Relaxed structures from a DFT study of an O vacancy near the interface of amorphous SiO2 on amorphous InGaZnO4

They can include metastable forms and reference structures, such as a clean host or a free molecule. Learned potentials proposed many of the starting structures, and made any amorphous part.

A periodic cell (Ga20In20O149Si35Zn20, charge +2), relaxed in r2SCAN:
244
Lattice="11 0 0 0 11 0 0 0 26.3236" pbc="T T T"
O 4.514 2.318 0.1
Si 9.632 10.282 0.111
O 6.96 1.688 0.191
O 6.13 4.34 0.159
O 7.986 10.095 0.33
Zn 8.955 2.096 0.441
O 6.533 7.557 0.405
O 1.425 7.407 0.471
Ga 6.318 0.003 0.616
O 10.186 0.709 0.663
Zn 0.104 5.88 0.736
O 2.002 10.276 0.724
O 2.02 2.476 0.789
In 5.174 6.051 1.038
O 10.244 9.069 0.993
In 7.904 4.763 1.243
O 9.256 6.238 1.335
In 8.362 8.058 1.294
In 1.125 0.842 1.75
Ga 0.975 8.633 1.905
O 8.873 3.168 2.236
Zn 2.36 3.86 2.198
O 0.662 4.748 2.308
O 3.799 5.29 2.399
O 6.03 10.664 2.371
Zn 4.498 9.441 2.619
O 6.458 5.519 2.729
O 2.731 8.523 2.737
O 5.89 2.694 3.03
Ga 10.477 3.564 3.086
O 0.142 7.477 3.142
O 0.655 10.247 3.096
O 3.426 0.064 3.216
O 0.395 2.013 3.317
O 8.099 8.601 3.263
Ga 4.904 4.179 3.53
Zn 7.692 2.425 3.611
O 3.25 3.007 3.686
Zn 3.467 6.986 3.676
Zn 7.41 10.269 3.815
In 5.037 1.055 3.984
Zn 6.737 7.153 3.961
Zn 0.622 5.854 4.096
O 5.074 8.085 4.063
Ga 2.223 9.989 4.096
O 8.536 0.806 4.25
In 9.769 8.061 4.572
In 10.635 0.562 4.702
O 10.209 4.428 4.689
O 2.372 6.06 4.92
O 8.211 6.759 5.096
Ga 2.612 2.2 5.219
O 6.141 10.722 5.216
O 4.891 4.67 5.335
O 1.758 0.559 5.383
O 7.282 3.08 5.484
O 2.579 8.985 5.581
O 10.34 9.723 5.598
In 8.257 4.891 5.745
O 4.355 1.868 5.877
Zn 5.168 9.096 5.938
O 0.078 6.945 6.036
O 10.136 1.806 6.34
Ga 3.263 4.988 6.266
In 8.002 1.195 6.413
O 1.93 3.542 6.358
Ga 1.847 7.484 6.404
Zn 10.908 3.6 6.47
Ga 5.636 3.433 6.643
O 6.279 7.899 7.056
In 2.12 10.394 7.245
O 9.546 4.813 7.385
O 3.036 6.418 7.369
O 6.766 4.816 7.519
Zn 10.123 9.712 7.524
O 4.303 10.052 7.51
Ga 4.604 0.865 7.645
O 6.214 1.775 7.577
O 8.247 10.491 7.551
Ga 10.255 6.564 7.673
O 4.107 3.907 7.819
Ga 7.557 8.834 7.937
O 2.833 1.229 8.1
O 9.245 8.013 8.107
O 1.513 8.515 8.07
Zn 10.402 1.534 8.4
Ga 2.448 2.994 8.36
Zn 5.804 6.612 8.426
O 0.386 10.89 8.369
O 8.559 2.201 8.471
O 0.586 3.154 8.725
Ga 8.001 3.986 8.693
O 0.524 6.007 8.863
Ga 6.876 1.443 9.416
In 2.385 6.955 9.363
O 4.41 7.618 9.505
O 5.102 0.67 9.641
Ga 10.844 4.525 9.749
O 6.948 9.076 9.671
Zn 4.87 4.074 9.818
In 4.857 9.578 9.805
O 6.648 3.285 9.898
O 9.019 4.882 9.959
Zn 0.98 9.646 9.984
O 3.171 3.004 10.153
O 6.373 6.105 10.366
O 3.579 5.513 10.537
O 2.904 10.119 10.705
O 10.387 10.419 10.79
O 7.733 0.72 10.868
In 3.207 1.123 10.968
O 1.458 8.001 11.037
In 8.456 9.677 10.96
Ga 8.005 5.864 11.226
Ga 4.856 6.708 11.302
O 9.859 2.564 11.399
O 0.632 4.929 11.359
Zn 2.459 4.226 11.505
O 9.052 7.313 11.636
Ga 10.674 0.943 11.828
In 7.822 2.658 11.84
O 1.369 1.647 11.963
O 4.85 8.507 12.023
O 5.78 2.49 12.31
In 0.235 6.895 12.32
O 7.656 4.648 12.564
Zn 10.666 3.837 12.67
In 2.787 8.941 12.737
O 7.691 9.481 12.874
O 3.687 1.084 13.035
O 4.675 5.72 13.019
O 2.291 6.866 13.336
O 10.011 0.065 13.365
O 2.57 4.162 13.433
Si 5.195 1.518 13.505
Ga 5.855 9.184 13.531
O 6.022 0.122 13.637
O 10.292 5.517 13.628
Zn 8.622 7.878 13.555
O 10.517 8.4 13.636
O 1.457 10.187 13.744
Zn 7.996 0.215 13.769
Si 3.224 5.626 13.845
In 6.033 4.213 13.903
In 2.012 2.026 14.013
O 8.316 2.112 14.02
Si 10.915 9.896 14.109
O 10.957 2.66 14.157
O 6.732 7.708 14.351
O 4.187 9.222 14.524
O 5.192 2.511 14.752
Si 9.566 2.545 15.001
Si 9.862 5.469 15.191
O 3.579 5.664 15.418
O 8.759 6.666 15.419
O 9.213 4.034 15.549
O 6.487 5.28 15.53
Si 7.099 6.726 15.606
O 10.395 10.009 15.653
O 2.215 2.072 15.992
O 0.176 5.712 16.082
Si 4.163 9.728 16.09
O 9.811 1.525 16.225
O 5.483 10.641 16.294
O 2.871 10.588 16.499
O 7.977 10.771 16.56
Si 9.591 10.981 16.664
Si 3.748 5.082 16.927
O 4.612 3.744 16.964
O 6.711 7.432 17.002
O 4.289 8.504 17.13
Si 2.598 1.062 17.162
Si 6.586 0.196 17.318
O 6.429 1.795 17.543
O 2.256 4.793 17.488
Si 0.773 5.416 17.544
Si 5.327 7.493 17.846
O 4.531 6.101 17.918
Si 5.085 2.609 17.983
O 3.886 1.52 18.064
O 1.406 0.917 18.243
O 10.093 10.671 18.158
O 0.874 6.855 18.275
O 10.786 4.428 18.36
O 6.465 10.497 18.778
Si 0.047 0.647 19.033
O 10.164 1.987 19.218
O 5.798 7.998 19.319
O 5.395 3.365 19.409
Si 10.539 3.481 19.641
Si 1.257 7.241 19.775
O 2.797 7.754 19.9
Si 5.903 9.505 19.909
O 0.283 8.422 20.268
O 3.227 4.511 20.423
O 4.391 9.834 20.427
O 0.374 0.027 20.488
O 0.881 3.364 20.543
O 9.361 4.083 20.561
Si 4.76 4.108 20.681
O 1.066 5.971 20.764
Si 1.775 4.562 21.109
Si 3.417 8.71 21.052
O 5.497 5.506 21.184
Si 0.65 9.647 21.253
O 6.809 9.587 21.253
O 2.187 9.477 21.769
O 4.81 3.099 21.954
Si 8.693 4.3 21.987
O 7.397 3.354 22.125
O 8.303 5.893 22.064
O 4.228 7.746 22.124
O 6.216 0.97 22.315
Si 5.05 6.389 22.456
O 10.732 9.533 22.555
Si 6.819 10.505 22.599
Si 6.132 2.526 22.673
O 1.873 4.433 22.71
O 8.385 10.746 22.973
O 9.644 4.004 23.279
Si 7.997 6.745 23.383
O 6.325 6.924 23.429
Si 9.433 9.629 23.446
O 4.223 5.451 23.485
O 8.629 8.213 23.497
Si 2.729 4.976 23.934
O 6.035 9.876 23.855
O 6.007 2.771 24.276
O 2.084 6.361 24.507
O 8.511 5.927 24.677
Si 9.551 4.625 24.785
O 9.988 10.059 24.901
O 2.879 3.722 24.97
O 2.748 9.023 24.96
O 2.838 0.86 25.143
In 5.548 8.394 25.074
O 10.954 4.937 25.434
Si 2.487 7.497 25.57
Si 3.008 2.353 25.822
O 8.681 3.67 25.805
Si 3.067 10.387 25.837
Si 5.946 2.837 25.868
O 4.046 7.156 26
O 4.689 10.179 26.283

A periodic cell (Ga20In20O149Si35Zn20, charge +1, net moment 1 μB), relaxed in r2SCAN:
244
Lattice="11 0 0 0 11 0 0 0 26.3236" pbc="T T T"
O 6.299 4.48 0.24
O 7.721 9.993 0.204
O 4.584 2.496 0.312
O 7.017 1.828 0.355
Zn 0.522 5.832 0.545
O 1.596 7.55 0.504
Zn 8.991 2.211 0.606
Ga 6.346 0.16 0.753
O 2.103 2.689 0.791
O 9.659 6.221 0.801
O 7.011 7.279 0.914
O 2.271 10.518 0.869
O 10.16 9.307 1.14
In 5.303 6.156 1.297
In 8.917 7.778 1.897
Ga 0.976 8.826 1.909
O 8.894 3.368 2.116
In 1.878 1.081 2.237
Zn 2.576 4.008 2.329
O 0.833 4.867 2.289
O 5.988 10.761 2.479
O 4.061 5.279 2.709
Zn 4.513 9.417 2.746
Ga 10.508 3.684 2.916
O 2.636 8.499 2.892
O 5.867 2.798 3.108
O 10.853 7.603 3.093
O 0.735 10.352 3.134
O 0.25 2.04 3.184
Zn 7.75 2.543 3.448
O 3.469 10.967 3.417
O 2.965 2.558 3.552
O 8.107 8.617 3.599
Ga 5.406 4.433 3.799
O 6.846 5.579 3.837
Zn 3.531 7.015 3.833
Zn 7.358 10.338 3.865
Zn 0.589 5.999 4.034
In 5.005 1.189 4.081
O 8.487 0.894 4.196
Ga 2.168 9.925 4.242
O 5.049 8.202 4.256
In 10.574 0.667 4.641
O 10.193 4.558 4.55
Zn 6.754 7.408 4.719
In 9.815 8.235 4.863
O 2.289 6.122 4.961
Ga 2.512 2.207 5.309
O 6.128 10.86 5.306
O 1.669 0.575 5.446
O 7.169 3.134 5.531
O 4.658 4.561 5.469
In 8.207 4.972 5.454
O 2.585 9.007 5.741
O 8.398 7 5.753
O 10.53 9.889 5.75
O 4.226 1.886 5.968
Zn 5.003 9.286 6.028
O 0.083 7.009 6.109
O 10.044 1.882 6.31
O 1.778 3.576 6.341
Ga 3.071 4.994 6.329
In 7.875 1.257 6.371
Zn 10.771 3.685 6.358
Ga 1.796 7.543 6.554
Ga 5.543 3.494 6.766
O 6.142 7.954 7.013
O 9.374 4.817 7.293
In 1.963 10.48 7.314
O 2.947 6.417 7.456
O 8.139 10.501 7.456
O 6.096 1.827 7.637
O 6.569 4.902 7.616
Ga 10.007 6.599 7.602
Zn 10.004 9.842 7.643
O 4.188 10.137 7.61
Ga 4.475 0.949 7.741
O 3.945 3.922 7.929
Ga 7.473 8.838 7.903
O 2.702 1.279 8.208
O 9.181 8.115 8.243
O 1.477 8.604 8.199
Zn 10.312 1.658 8.362
Zn 5.652 6.606 8.395
O 0.272 0 8.485
O 8.451 2.241 8.451
Ga 2.338 3.042 8.493
Ga 7.911 4.042 8.628
O 0.501 3.231 8.79
O 0.355 6.108 8.814
Ga 6.792 1.485 9.429
In 2.265 6.96 9.432
O 4.319 7.622 9.511
O 6.839 9.111 9.63
O 5.004 0.712 9.712
Ga 10.743 4.64 9.727
In 4.752 9.597 9.793
O 6.586 3.318 9.934
Zn 4.795 4.096 9.878
O 8.914 4.919 9.933
Zn 0.886 9.649 10.024
O 3.094 3.028 10.269
O 6.274 6.117 10.419
O 3.463 5.547 10.599
O 2.815 10.116 10.743
O 7.655 0.722 10.856
In 8.342 9.669 10.94
O 10.294 10.357 10.885
In 3.109 1.12 11.006
O 1.367 8.001 11.102
Ga 7.91 5.858 11.238
Ga 4.768 6.727 11.324
O 9.754 2.543 11.436
O 0.52 4.974 11.363
Zn 2.344 4.262 11.561
O 8.961 7.302 11.677
In 7.724 2.655 11.846
Ga 10.562 0.922 11.859
O 1.257 1.629 11.992
O 4.772 8.517 12.02
O 5.69 2.52 12.354
In 0.133 6.912 12.375
O 7.602 4.647 12.595
Zn 10.547 3.849 12.655
In 2.7 8.93 12.729
O 7.595 9.5 12.871
O 3.59 1.108 13.073
O 4.579 5.728 13.069
O 9.92 0.076 13.44
O 2.196 6.87 13.397
Si 5.097 1.538 13.538
O 2.464 4.173 13.484
Ga 5.771 9.197 13.516
O 5.927 0.141 13.647
Zn 8.522 7.901 13.56
O 10.238 5.512 13.678
O 10.413 8.408 13.705
O 1.378 10.182 13.728
Zn 7.905 0.21 13.838
In 5.953 4.223 13.912
Si 3.131 5.631 13.897
In 1.899 2.044 14.019
O 8.213 2.123 14.05
Si 10.851 9.905 14.141
O 10.855 2.699 14.171
O 6.645 7.721 14.363
O 4.092 9.185 14.487
O 5.087 2.531 14.787
Si 9.467 2.57 15.012
Si 9.773 5.474 15.226
O 8.669 6.67 15.432
O 3.473 5.65 15.477
O 9.107 4.048 15.582
O 6.384 5.29 15.551
Si 7.013 6.731 15.611
O 10.439 10.05 15.717
O 2.084 2.026 16.003
Si 4.071 9.671 16.05
O 9.735 1.567 16.249
O 0.061 5.714 16.159
O 5.417 10.549 16.233
O 2.771 10.523 16.444
O 7.936 10.755 16.377
Si 9.538 0.012 16.642
Si 3.65 5.1 16.995
O 6.654 7.439 17.014
Si 2.495 0.982 17.129
O 4.457 3.728 17.054
O 4.208 8.451 17.087
Si 6.552 0.159 17.177
O 6.355 1.755 17.337
O 2.154 4.91 17.602
Si 0.653 5.494 17.632
Si 5.013 2.494 17.901
Si 5.268 7.502 17.852
O 3.83 1.392 17.975
O 4.49 6.101 17.957
O 1.323 0.83 18.235
O 9.916 10.747 18.181
O 0.662 6.957 18.33
O 10.701 4.5 18.492
O 6.538 10.505 18.657
Si 10.963 0.637 19.049
O 10.186 2.031 19.312
O 5.751 8.07 19.3
O 5.423 3.035 19.388
O 2.694 8.13 19.602
Si 10.451 3.541 19.755
Si 1.291 7.333 19.752
Si 5.939 9.598 19.841
O 4.436 10.003 20.32
O 3.143 3.79 20.435
O 0.276 10.938 20.463
Si 4.737 3.784 20.624
O 1.574 5.981 20.585
O 0.283 8.295 20.575
O 9.199 4.083 20.654
O 0.677 3.53 20.798
O 5.157 5.342 20.78
Si 3.425 8.865 20.855
Si 1.893 4.508 21.135
O 6.85 9.753 21.159
Si 0.689 9.667 21.35
O 4.151 7.707 21.744
O 2.271 9.615 21.704
O 5.079 3.015 22.01
Si 5.082 6.41 21.988
Si 8.884 3.922 22.211
O 6.615 6.867 22.173
O 7.672 2.912 22.418
O 2.102 4.665 22.733
Si 6.849 10.318 22.686
O 6.148 0.776 22.805
O 8.966 7.96 22.824
O 10.92 9.742 22.753
Si 6.233 2.369 22.912
O 8.651 5.356 22.952
O 8.424 10.553 23.041
O 10.182 3.388 23.115
Si 7.896 6.8 23.113
O 4.517 5.625 23.322
Si 9.495 9.397 23.374
O 6.173 9.294 23.712
Si 3.076 5.136 23.92
O 6.042 2.872 24.445
Si 10.276 3.936 24.6
O 2.498 6.458 24.687
O 7.413 6.832 24.666
O 3.206 3.844 24.921
O 9.685 9.307 24.97
O 2.848 9.198 25.066
O 3.02 1.038 25.18
O 0.46 4.67 25.262
O 8.963 3.688 25.466
In 6.252 8.496 25.553
Si 2.8 7.688 25.701
Si 3.138 2.526 25.875
Si 3.245 10.562 25.893
Si 6.01 2.955 26.047
In 8.054 5.525 26.156
O 4.358 7.467 26.25
O 4.877 10.369 26.234
O 9.84 0.702 26.3
Si 9.394 10.181 26.299

A periodic cell (Ga20In20O149Si35Zn20), relaxed in r2SCAN:
244
Lattice="11 0 0 0 11 0 0 0 26.3236" pbc="T T T"
O 4.859 10.268 0.099
O 7.693 9.83 0.203
O 7.125 1.754 0.257
O 4.671 2.513 0.301
O 6.492 4.402 0.253
Si 9.366 10.063 0.286
Zn 9.304 2.083 0.449
O 1.55 7.464 0.51
Zn 0.364 5.78 0.573
Ga 6.443 0.111 0.743
O 2.207 2.636 0.829
O 2.216 10.495 0.845
O 9.447 5.966 0.971
O 9.599 0.369 1.14
In 5.395 5.96 1.069
O 10.085 8.843 1.105
O 6.634 7.553 1.211
In 8.642 7.52 1.932
Ga 0.9 8.63 1.947
O 9.057 3.236 2.01
In 1.892 1.012 2.214
Zn 2.68 3.969 2.317
O 0.926 4.803 2.305
O 6.093 10.811 2.499
O 4.241 5.249 2.624
Zn 4.639 9.384 2.674
O 2.697 8.419 2.833
Ga 10.598 3.611 2.883
Zn 7.865 2.315 3.145
O 6.008 2.771 3.117
O 10.911 7.446 3.143
O 0.739 10.22 3.129
O 0.42 2.026 3.315
O 3.525 10.902 3.356
O 3.112 2.518 3.534
O 8.139 8.533 3.681
Ga 5.543 4.411 3.792
Zn 3.623 6.973 3.784
O 6.95 5.595 3.874
Zn 7.415 10.278 3.873
In 5.038 1.176 4.043
Zn 0.678 5.894 4.054
O 8.527 0.852 4.223
O 5.112 8.179 4.225
Ga 2.244 9.816 4.151
O 10.258 4.463 4.541
In 10.617 0.589 4.627
In 9.903 8.17 4.826
O 2.402 6.058 4.918
Zn 6.803 7.376 4.861
Ga 2.543 2.162 5.255
O 6.155 10.839 5.29
O 1.722 0.519 5.404
O 4.731 4.534 5.44
In 8.312 4.883 5.391
O 7.181 3.14 5.63
O 2.645 8.965 5.703
O 8.549 6.902 5.832
O 10.558 9.829 5.761
O 4.251 1.841 5.95
Zn 5.011 9.285 5.976
O 0.174 6.948 6.086
In 7.897 1.246 6.347
O 10.085 1.813 6.315
O 1.829 3.531 6.313
Ga 3.135 4.948 6.3
Zn 10.821 3.61 6.361
Ga 1.864 7.511 6.54
Ga 5.606 3.486 6.767
O 6.198 7.929 6.94
O 9.407 4.744 7.296
In 1.984 10.457 7.262
O 2.995 6.369 7.442
Ga 9.979 6.578 7.507
O 8.16 10.495 7.454
O 6.115 1.793 7.648
Zn 10.022 9.818 7.638
O 4.223 10.11 7.591
Ga 4.493 0.928 7.701
O 6.559 4.908 7.685
O 3.977 3.884 7.904
Ga 7.499 8.829 7.881
O 2.724 1.241 8.205
O 9.199 8.097 8.242
O 1.543 8.587 8.17
Zn 10.331 1.624 8.358
Zn 5.667 6.599 8.383
O 8.474 2.216 8.461
Ga 2.365 3.01 8.461
O 0.306 10.967 8.474
Ga 7.942 4.022 8.614
O 0.528 3.217 8.762
O 0.349 6.12 8.768
Ga 6.81 1.459 9.422
In 2.274 6.936 9.408
O 4.34 7.611 9.494
O 6.844 9.087 9.601
O 5.014 0.69 9.719
Ga 10.762 4.649 9.675
Zn 4.822 4.088 9.845
In 4.754 9.588 9.772
O 6.608 3.293 9.937
O 8.932 4.894 9.936
Zn 0.915 9.641 9.999
O 3.113 3.021 10.248
O 6.288 6.114 10.432
O 3.482 5.54 10.584
O 2.828 10.107 10.755
O 7.667 0.696 10.859
In 8.357 9.638 10.91
O 10.309 10.335 10.867
In 3.142 1.115 10.993
O 1.382 7.99 11.078
Ga 7.928 5.847 11.227
O 0.538 4.965 11.326
Ga 4.779 6.721 11.322
O 9.771 2.52 11.425
Zn 2.362 4.253 11.543
O 8.974 7.298 11.662
Ga 10.582 0.902 11.838
In 7.74 2.658 11.819
O 1.279 1.607 11.981
O 4.771 8.505 12.033
In 0.144 6.904 12.347
O 5.713 2.512 12.355
Zn 10.572 3.837 12.623
O 7.623 4.642 12.593
In 2.705 8.934 12.734
O 7.593 9.484 12.84
O 3.61 1.11 13.071
O 4.592 5.721 13.065
O 9.933 0.065 13.418
O 2.209 6.87 13.379
Si 5.117 1.537 13.542
O 2.474 4.175 13.473
Zn 8.528 7.898 13.548
Ga 5.771 9.197 13.524
O 5.943 0.136 13.653
O 10.261 5.502 13.652
O 10.422 8.398 13.686
Zn 7.92 0.215 13.752
O 1.382 10.17 13.757
In 5.976 4.221 13.91
Si 3.143 5.633 13.89
In 1.913 2.036 14.012
O 8.229 2.116 14.027
Si 10.846 9.893 14.143
O 10.871 2.691 14.151
O 6.654 7.739 14.378
O 4.099 9.215 14.513
O 5.113 2.533 14.789
Si 9.482 2.56 14.991
Si 9.791 5.47 15.201
O 8.681 6.663 15.402
O 6.391 5.301 15.547
O 3.48 5.677 15.47
O 9.123 4.043 15.554
Si 7.028 6.739 15.616
O 10.384 10.029 15.705
O 2.113 2.035 15.994
O 0.072 5.726 16.137
Si 4.084 9.702 16.081
O 9.744 1.555 16.225
O 5.411 10.604 16.269
O 2.781 10.543 16.501
O 7.918 10.774 16.467
Si 9.525 0.012 16.656
O 4.437 3.754 17.035
Si 3.657 5.144 16.997
O 6.689 7.443 17.026
O 4.247 8.474 17.106
Si 6.534 0.198 17.245
Si 2.503 1.02 17.156
O 6.346 1.798 17.392
O 2.162 5 17.608
Si 0.634 5.508 17.627
Si 5.005 2.559 17.933
Si 5.306 7.523 17.873
O 3.822 1.453 18.019
O 4.527 6.12 17.959
O 1.312 0.905 18.243
O 9.951 10.752 18.18
O 10.718 4.452 18.434
O 0.552 6.952 18.357
O 6.478 10.55 18.728
Si 10.953 0.681 19.06
O 10.13 2.047 19.314
O 5.778 8.088 19.322
O 5.421 3.171 19.386
O 2.581 8.092 19.62
Si 10.47 3.552 19.749
Si 1.148 7.347 19.792
Si 5.89 9.613 19.902
O 4.355 9.958 20.316
O 3.223 4.134 20.411
O 0.275 10.997 20.473
Si 4.803 3.956 20.642
O 9.274 4.189 20.635
O 0.158 8.366 20.564
O 0.78 3.47 20.691
O 1.345 6.019 20.688
O 5.397 5.452 20.878
Si 3.33 8.836 20.86
Si 1.86 4.562 21.142
O 6.76 9.772 21.246
Si 0.61 9.708 21.366
O 4.032 7.671 21.746
O 2.191 9.597 21.714
O 5.064 3.11 21.996
Si 5.071 6.484 22.087
Si 8.892 4.135 22.201
O 7.684 3.08 22.382
O 6.459 7.188 22.475
O 6.137 0.897 22.71
O 2.071 4.594 22.741
O 8.469 5.603 22.727
O 10.853 9.814 22.761
Si 6.798 10.419 22.751
Si 6.266 2.483 22.861
O 10.178 3.718 23.091
O 8.369 10.691 23.08
O 8.885 8.145 23.25
O 4.462 5.606 23.335
Si 7.811 6.949 23.302
Si 9.483 9.633 23.551
Si 3.018 5.103 23.93
O 6.103 9.531 23.886
O 6.086 2.917 24.42
O 2.431 6.45 24.63
Si 10.407 3.694 24.703
O 3.216 3.82 24.94
O 7.373 6.776 24.879
O 2.885 9.134 25.115
O 9.868 9.89 25.09
O 3.136 0.988 25.21
O 10.392 2.218 25.27
O 0.445 4.736 25.303
In 6.173 8.462 25.61
In 8.434 5.04 25.733
Si 2.748 7.609 25.708
Si 3.206 2.49 25.884
Si 3.259 10.507 25.939
Si 6.111 2.909 26.021
O 4.292 7.301 26.235

A periodic cell (Ga20In20O149Si35Zn20, charge +1, net moment 1 μB), relaxed in r2SCAN:
244
Lattice="11 0 0 0 11 0 0 0 26.3236" pbc="T T T"
O 4.89 10.27 0.069
O 7.147 1.757 0.229
O 6.538 4.42 0.202
O 7.713 9.857 0.22
Si 9.396 10.015 0.241
O 4.699 2.55 0.255
O 1.566 7.454 0.545
Zn 9.245 2.069 0.565
Zn 0.376 5.829 0.631
Ga 6.448 0.125 0.756
O 2.226 2.636 0.821
O 2.242 10.491 0.851
O 9.76 0.343 1.003
O 9.46 5.924 1.053
In 5.424 5.954 1.12
O 6.754 7.469 1.137
O 10.093 8.808 1.104
In 8.691 7.517 2.022
Ga 0.894 8.637 1.984
O 8.999 3.227 2.091
In 1.861 1.01 2.206
Zn 2.664 3.972 2.339
O 0.902 4.795 2.283
O 6.076 10.815 2.499
O 4.229 5.247 2.62
Zn 4.61 9.408 2.722
Ga 10.572 3.616 2.908
O 2.656 8.429 2.866
O 5.965 2.789 3.099
O 0.718 10.229 3.139
O 10.858 7.441 3.162
O 0.389 2.021 3.301
Zn 7.828 2.397 3.346
O 3.497 10.918 3.357
O 3.081 2.522 3.544
O 8.13 8.556 3.72
Ga 5.528 4.423 3.803
Zn 3.594 6.983 3.803
O 6.944 5.604 3.873
Zn 7.379 10.291 3.907
In 5.012 1.19 4.042
Zn 0.643 5.898 4.096
O 5.103 8.162 4.2
Ga 2.219 9.847 4.185
O 8.525 0.834 4.262
O 10.243 4.472 4.557
In 10.617 0.597 4.654
O 2.389 6.022 4.896
Zn 6.787 7.381 4.886
In 9.891 8.197 4.879
Ga 2.543 2.174 5.277
O 6.09 10.827 5.283
O 1.733 0.524 5.412
O 4.735 4.553 5.45
In 8.29 4.903 5.437
O 7.196 3.116 5.56
O 2.666 8.964 5.71
O 8.537 6.917 5.849
O 10.634 9.828 5.791
O 4.262 1.874 5.957
Zn 4.976 9.276 5.986
O 0.176 6.945 6.093
O 10.103 1.821 6.332
O 1.829 3.541 6.327
Ga 3.132 4.959 6.305
In 7.925 1.257 6.389
Zn 10.826 3.621 6.388
Ga 1.853 7.535 6.565
Ga 5.593 3.472 6.758
O 6.186 7.922 6.933
O 9.417 4.749 7.304
In 1.984 10.466 7.283
O 2.996 6.386 7.434
O 8.182 10.453 7.381
Ga 9.997 6.575 7.536
O 6.128 1.794 7.641
O 6.594 4.891 7.632
O 4.213 10.114 7.607
Ga 4.5 0.928 7.71
Zn 10.039 9.812 7.666
O 3.986 3.901 7.91
Ga 7.5 8.815 7.873
O 2.728 1.26 8.187
O 1.53 8.592 8.177
O 9.203 8.092 8.251
Zn 10.345 1.632 8.391
Zn 5.669 6.586 8.378
O 8.479 2.21 8.459
Ga 2.374 3.023 8.471
O 0.312 10.974 8.496
Ga 7.943 4.019 8.627
O 0.534 3.224 8.769
O 0.367 6.114 8.776
Ga 6.796 1.468 9.441
In 2.283 6.942 9.417
O 4.346 7.612 9.488
O 6.85 9.11 9.586
O 5.011 0.7 9.712
Ga 10.769 4.649 9.691
In 4.759 9.588 9.785
O 6.61 3.303 9.931
Zn 4.822 4.09 9.866
O 8.938 4.903 9.933
Zn 0.917 9.65 10.029
O 3.117 3.022 10.253
O 6.292 6.112 10.412
O 3.486 5.542 10.585
O 2.833 10.111 10.755
O 7.667 0.7 10.858
In 8.354 9.637 10.922
O 10.303 10.342 10.875
In 3.139 1.118 11.004
O 1.387 7.993 11.083
Ga 7.929 5.852 11.226
O 0.543 4.971 11.335
Ga 4.787 6.722 11.32
O 9.771 2.526 11.42
Zn 2.366 4.257 11.548
O 8.969 7.309 11.658
Ga 10.578 0.907 11.849
In 7.744 2.652 11.839
O 1.276 1.613 11.98
O 4.782 8.51 12.023
O 5.71 2.51 12.346
In 0.149 6.91 12.355
Zn 10.57 3.841 12.626
O 7.617 4.645 12.586
In 2.714 8.933 12.742
O 7.598 9.49 12.852
O 3.611 1.11 13.074
O 4.598 5.726 13.059
O 9.932 0.069 13.429
O 2.214 6.872 13.382
Si 5.12 1.539 13.54
O 2.482 4.177 13.473
Ga 5.778 9.198 13.525
O 10.248 5.508 13.645
Zn 8.531 7.899 13.552
O 5.944 0.138 13.656
O 10.425 8.402 13.69
O 1.384 10.175 13.747
Zn 7.92 0.211 13.793
In 5.978 4.228 13.913
Si 3.15 5.635 13.889
In 1.913 2.042 14.009
O 8.23 2.121 14.031
O 10.871 2.695 14.149
Si 10.852 9.896 14.145
O 6.656 7.733 14.372
O 4.103 9.205 14.508
O 5.12 2.537 14.785
Si 9.485 2.566 14.994
Si 9.793 5.476 15.198
O 8.685 6.669 15.408
O 3.495 5.671 15.467
O 9.129 4.049 15.559
O 6.398 5.3 15.553
Si 7.031 6.739 15.616
O 10.402 10.033 15.711
O 2.12 2.036 15.987
O 0.086 5.731 16.118
Si 4.082 9.692 16.076
O 9.747 1.559 16.227
O 5.411 10.591 16.264
O 7.923 10.774 16.436
O 2.775 10.532 16.485
Si 9.53 0.014 16.65
O 4.442 3.743 17.041
Si 3.668 5.136 16.992
O 6.691 7.449 17.023
Si 2.499 1.009 17.139
O 4.242 8.466 17.106
Si 6.541 0.185 17.23
O 6.347 1.784 17.389
O 2.171 4.997 17.603
Si 0.649 5.52 17.606
Si 5 2.534 17.925
Si 5.307 7.517 17.866
O 3.819 1.429 18.006
O 4.536 6.11 17.958
O 1.302 0.905 18.222
O 9.935 10.761 18.183
O 0.57 6.965 18.334
O 10.725 4.473 18.421
O 6.503 10.53 18.711
Si 10.95 0.692 19.046
O 10.131 2.063 19.305
O 5.777 8.075 19.322
O 5.394 3.121 19.396
O 2.601 8.106 19.601
Si 10.458 3.571 19.723
Si 1.164 7.369 19.765
Si 5.908 9.603 19.887
O 4.38 9.963 20.316
O 3.186 4.103 20.428
O 0.289 0.024 20.465
O 0.174 8.39 20.533
Si 4.766 3.908 20.639
O 9.245 4.213 20.599
O 0.731 3.508 20.719
O 1.358 6.046 20.675
Si 3.348 8.841 20.844
O 5.37 5.401 20.863
Si 1.836 4.585 21.14
O 6.782 9.762 21.232
Si 0.632 9.727 21.34
O 4.041 7.663 21.73
O 2.209 9.604 21.7
O 5.009 3.063 22.005
Si 5.067 6.462 22.047
Si 8.832 4.08 22.14
O 7.631 3.024 22.27
O 6.485 7.126 22.398
O 6.117 0.852 22.749
O 10.871 9.833 22.738
Si 6.804 10.382 22.743
Si 6.235 2.441 22.833
O 2.026 4.635 22.752
O 8.468 5.506 22.81
O 10.093 3.57 23.052
O 8.925 8.1 23.076
O 8.372 10.66 23.088
Si 7.834 6.934 23.224
O 4.463 5.606 23.322
Si 9.492 9.577 23.486
Si 3.033 5.097 23.916
O 6.129 9.447 23.854
O 6.147 2.939 24.385
Si 10.433 3.692 24.607
O 2.441 6.387 24.712
O 7.436 6.834 24.82
O 3.147 3.786 24.905
O 9.842 9.713 25.048
O 2.903 9.105 25.134
O 3.153 0.973 25.21
O 0.01 5.045 25.183
O 10.419 2.369 25.426
In 6.2 8.477 25.627
Si 2.774 7.588 25.749
In 8.422 5.227 25.785
Si 3.221 2.475 25.876
Si 3.278 10.491 25.943
Si 6.147 2.92 25.985
O 4.324 7.297 26.274
